Relaxed structures: MoSe2 on MoTe2

In the stack, the two sheets are strained by up to about 3% to share a cell.

The stack (Mo25Se26Te24), relaxed in r2SCAN+rVV10:
75
Lattice="12.0997 0 0 -6.0499 10.4787 0 0 0 24.6107" pbc="T T F"
Te 2.017 0 6.982
Te 8.067 0 6.982
Te -1.008 1.747 6.982
Te 5.041 1.747 6.982
Te 2.016 3.493 6.982
Te 8.066 3.493 6.982
Te -1.008 5.239 6.982
Te 5.042 5.239 6.982
Te -4.033 6.986 6.982
Te 2.016 6.986 6.982
Te -1.008 8.732 6.982
Te 5.041 8.732 6.982
Mo -0.001 0 8.793
Mo 6.05 0.001 8.795
Mo 3.025 1.748 8.795
Mo 9.073 1.746 8.795
Mo -0.001 3.493 8.796
Mo 6.05 3.493 8.795
Mo -3.024 5.239 8.795
Mo 3.025 5.239 8.796
Mo 0 6.986 8.797
Mo 6.051 6.984 8.794
Mo -3.024 8.733 8.794
Mo 3.024 8.731 8.795
Te 2.015 0.003 10.602
Te 5.041 1.75 10.611
Te 11.086 1.745 10.607
Te 2.014 3.494 10.611
Te 8.067 3.492 10.613
Te -1.009 5.24 10.613
Te 5.044 5.237 10.611
Te -4.029 6.986 10.606
Te 2.017 6.984 10.613
Te -1.006 8.736 10.61
Te 5.042 8.728 10.604
Te 2.015 10.477 10.611
Se 5.43 0.435 14.306
Se 8.688 1.248 14.306
Se -0.15 2.053 14.311
Se 3.105 2.855 14.307
Se 6.358 3.663 14.304
Se -2.482 4.469 14.305
Se 0.776 5.275 14.304
Se 4.03 6.083 14.307
Se 7.285 6.886 14.312
Se -1.553 7.689 14.308
Se 1.705 8.501 14.306
Se 4.964 9.31 14.314
Se -3.877 10.108 14.316
Mo 0.311 0.171 15.954
Mo 3.569 0.976 15.952
Mo 6.825 1.782 15.95
Mo 10.084 2.589 15.951
Mo 1.242 3.395 15.952
Mo 4.499 4.2 15.951
Mo 7.755 5.006 15.951
Mo -1.086 5.811 15.951
Mo 2.171 6.619 15.952
Mo 5.428 7.425 15.953
Mo -3.414 8.229 15.954
Mo -0.156 9.036 15.951
Mo 3.102 9.844 15.952
Se 5.429 0.439 17.594
Se 8.687 1.245 17.594
Se -0.155 2.051 17.595
Se 3.102 2.856 17.594
Se 6.36 3.663 17.594
Se -2.482 4.469 17.594
Se 0.775 5.274 17.594
Se 4.034 6.08 17.594
Se 7.29 6.887 17.595
Se -1.552 7.693 17.595
Se 1.706 8.5 17.594
Se 4.964 9.306 17.596
Se -3.878 10.112 17.596
